Relaxed structures: Pnma K2SO4(010) on Fm-3m PbF2(110)

1 cell of K2SO4(010) on 3 of PbF2(110), with [100] along [1-1-2]; the film is strained by +2.9% and −2.1% in the plane and −0.1% along its normal. The learned potential PET-MAD placed the film on the substrate, for up to three pairs of terminations. DFT then relaxed up to 6 Å on each side of the interface, with the rest of the substrate held and the rest of the film rigid, and the same atoms of each slab alone.

The interface (54 F, 28 K, 56 O, 27 Pb and 14 S atoms), relaxed in r2SCAN+rVV10:
179
Lattice="4.1675 5.8937 0 -8.335 5.8937 0 0 0 51.2" pbc="T T F"
F -6.251 4.497 6.745
F -2.084 4.497 6.745
F 2.084 4.497 6.745
Pb -4.185 5.891 6.703
Pb -0.018 5.891 6.703
Pb 4.15 5.891 6.703
F -6.249 7.282 6.766
F -2.082 7.282 6.766
F 2.086 7.282 6.766
F -0.001 1.4 8.607
Pb -2.087 2.947 8.583
Pb 2.08 2.947 8.583
F -4.171 4.49 8.602
F -0.004 4.49 8.602
F -4.168 7.294 8.607
F -0.001 7.294 8.607
Pb -2.087 8.841 8.583
F -4.171 10.384 8.602
F -6.248 4.429 10.813
F -2.081 4.429 10.813
F 2.087 4.429 10.813
Pb -4.172 5.891 10.828
Pb -0.005 5.891 10.828
Pb 4.163 5.891 10.828
F -6.252 7.351 10.82
F -2.084 7.351 10.82
F 2.083 7.351 10.82
F 0 1.473 12.885
Pb -2.084 2.947 12.885
Pb 2.084 2.947 12.885
F -4.168 4.42 12.885
F 0 4.42 12.885
F -4.168 7.367 12.885
F 0 7.367 12.885
Pb -2.084 8.841 12.885
F -4.168 10.314 12.885
Pb 0 0 14.969
F -2.084 1.473 14.969
F -6.251 4.42 14.969
F -2.084 4.42 14.969
F 2.084 4.42 14.969
Pb -4.167 5.894 14.969
Pb 0 5.894 14.969
F -6.251 7.367 14.969
F -2.084 7.367 14.969
F 0 1.473 17.052
Pb -2.084 2.947 17.052
Pb 2.084 2.947 17.052
F -4.168 4.42 17.052
F 0 4.42 17.052
F -4.168 7.367 17.052
F 0 7.367 17.052
Pb -2.084 8.841 17.052
F -4.168 10.314 17.052
F -2.086 4.425 19.116
F 2.069 4.434 19.117
Pb -4.099 5.833 19.15
Pb 4.134 5.899 19.12
F -2.092 7.359 19.058
F -2.053 1.451 19.156
Pb -0.013 5.908 19.161
F -6.327 7.461 19.203
F -2.078 10.267 19.167
F 0.085 7.509 21.142
Pb -2.123 8.765 21.138
Pb 2.043 2.916 21.188
F -4.188 4.335 21.172
F -4.398 7.417 21.167
F -4.18 10.335 21.241
F 0.062 1.416 21.259
Pb -2.081 2.875 21.422
F 0.096 4.618 21.439
F -2.203 6.289 21.786
Pb -4.101 5.799 23.105
F -6.321 7.338 23.144
F -2.069 10.218 23.135
Pb -8.082 5.847 23.239
Pb -0.263 5.96 23.226
F 1.992 7.044 23.151
F -2.213 4.223 23.495
F 0.819 4.292 24.41
O -3.011 7.454 24.845
O -6.689 5.866 25.403
K -5.926 8.455 25.679
K -1.376 3.569 25.919
O -3.561 5.384 25.993
K -1.3 9.414 26.035
S -2.779 6.637 26.076
O -1.323 6.329 26.167
O -4.433 10.53 26.224
O -0.269 1.166 26.259
K 1.43 5.994 26.333
S -7.768 5.844 26.426
O -3.18 7.43 27.261
O -3.172 2.341 27.691
O 0.539 3.938 27.787
O -7.146 5.832 27.757
S -3.524 3.08 28.935
O -0.808 9.313 28.896
S 1.386 3.974 29.007
O 2.21 5.203 28.999
K -4.866 6.143 29.02
K -1.078 6.312 29.009
O -6.094 8.656 29.046
K -0.548 1.532 29.102
O -2.708 4.301 29.051
K -3.605 9.561 29.053
O 0.893 8.095 30.112
O 0.506 3.973 30.208
O -6.978 5.767 30.662
O -3.192 7.516 30.659
O -0.374 1.071 31.866
K -1.619 3.602 31.867
O -3.817 5.522 31.867
S -7.847 5.751 31.865
K 1.302 5.978 31.868
O -1.491 6.285 31.862
S -2.926 6.694 31.864
K -5.954 8.26 31.866
K -1.212 9.327 31.864
O -4.522 10.437 31.872
O -6.967 5.77 33.06
O -3.188 7.515 33.071
O 0.506 3.941 33.502
O 0.891 8.089 33.496
K -0.51 1.447 34.7
S -3.542 3.015 34.702
S 1.38 3.958 34.702
O -2.653 4.19 34.703
O 2.223 5.165 34.703
K -4.845 6.107 34.7
K -1.087 6.276 34.702
O -6.093 8.639 34.7
O -0.809 9.317 34.703
K -3.602 9.625 34.697
O 0.505 3.939 35.902
O 0.891 8.088 35.908
O -6.978 5.767 36.332
O -3.192 7.516 36.33
O -0.374 1.071 37.537
K -1.619 3.602 37.537
O -3.817 5.522 37.537
S -7.847 5.751 37.536
K 1.302 5.978 37.538
O -1.491 6.285 37.533
S -2.926 6.694 37.535
K -5.954 8.26 37.536
K -1.212 9.327 37.535
O -4.522 10.437 37.542
O -6.967 5.77 38.731
O -3.188 7.515 38.742
O 0.536 3.913 39.207
O 0.867 8.093 39.209
K -0.462 1.445 40.351
S -3.556 3.04 40.407
S 1.416 3.947 40.405
O -2.65 4.204 40.4
O 2.215 5.187 40.401
K -4.858 6.133 40.392
K -1.111 6.323 40.356
O -6.042 8.642 40.387
O -0.81 9.364 40.395
K -3.568 9.634 40.393
O 0.571 3.901 41.628
O 0.853 8.12 41.63
O -7.096 5.836 41.999
O -3.095 7.433 42.002
K -1.592 3.622 43.066
K 1.312 5.989 43.069
O -0.458 1.21 43.173
S -7.933 5.886 43.243
O -1.338 6.254 43.183
S -2.775 6.657 43.247
O -3.626 5.441 43.279
O -4.625 10.57 43.284
K -5.585 8.08 43.407
K -1.49 9.599 43.402
O -7.036 5.954 44.403
O -3.018 7.521 44.408

The strained slab of Pnma K2SO4(010) alone (28 K, 56 O and 14 S atoms), relaxed in r2SCAN+rVV10:
98
Lattice="4.1675 5.8937 0 -8.335 5.8937 0 0 0 33.6" pbc="T T F"
O -7.055 5.929 7.105
O -3.018 7.503 7.105
K -5.594 8.072 8.107
K -1.486 9.591 8.106
O -3.635 5.431 8.239
O -4.633 10.555 8.247
O -0.472 1.195 8.335
S -7.942 5.873 8.27
O -1.345 6.234 8.338
S -2.78 6.644 8.269
K -1.6 3.606 8.439
K 1.303 5.972 8.444
O -7.097 5.834 9.51
O -3.103 7.424 9.51
O 0.558 3.886 9.881
O 0.849 8.107 9.877
K -0.475 1.433 11.146
S -3.561 3.025 11.099
S 1.405 3.933 11.103
O -2.654 4.19 11.108
O 2.2 5.177 11.107
K -4.876 6.118 11.101
K -1.12 6.31 11.147
O -6.048 8.631 11.117
O -0.815 9.35 11.11
K -3.573 9.615 11.093
O 0.528 3.895 12.303
O 0.86 8.078 12.298
O -6.985 5.753 12.761
O -3.199 7.502 12.759
O -0.381 1.057 13.966
K -1.626 3.588 13.966
O -3.825 5.508 13.966
S -7.854 5.737 13.965
K 1.295 5.964 13.967
O -1.499 6.271 13.962
S -2.933 6.68 13.964
K -5.961 8.246 13.965
K -1.219 9.313 13.964
O -4.529 10.423 13.971
O -6.974 5.756 15.16
O -3.195 7.501 15.171
O 0.499 3.927 15.602
O 0.884 8.075 15.596
K -0.517 1.433 16.8
S -3.549 3.001 16.802
S 1.373 3.944 16.802
O -2.66 4.176 16.803
O 2.216 5.151 16.803
K -4.852 6.093 16.799
K -1.094 6.262 16.801
O -6.1 8.625 16.8
O -0.816 9.303 16.802
K -3.609 9.611 16.797
O 0.498 3.925 18.001
O 0.884 8.074 18.008
O -6.985 5.753 18.432
O -3.199 7.502 18.43
O -0.381 1.057 19.637
K -1.626 3.588 19.637
O -3.825 5.508 19.637
S -7.854 5.737 19.635
K 1.295 5.964 19.638
O -1.499 6.271 19.633
S -2.933 6.68 19.635
K -5.961 8.246 19.636
K -1.219 9.313 19.635
O -4.529 10.423 19.642
O -6.974 5.756 20.831
O -3.195 7.501 20.841
O 0.529 3.899 21.307
O 0.86 8.079 21.308
K -0.469 1.431 22.451
S -3.563 3.026 22.507
S 1.409 3.933 22.505
O -2.657 4.19 22.499
O 2.208 5.173 22.5
K -4.866 6.119 22.492
K -1.118 6.309 22.456
O -6.049 8.628 22.486
O -0.817 9.35 22.495
K -3.575 9.62 22.492
O 0.563 3.887 23.728
O 0.846 8.106 23.729
O -7.103 5.822 24.098
O -3.102 7.419 24.102
K -1.599 3.608 25.166
K 1.305 5.975 25.168
O -0.465 1.196 25.272
S -7.94 5.872 25.343
O -1.346 6.24 25.283
S -2.782 6.643 25.347
O -3.633 5.427 25.379
O -4.633 10.556 25.383
K -5.592 8.066 25.507
K -1.497 9.585 25.501
O -7.043 5.94 26.502
O -3.025 7.507 26.507
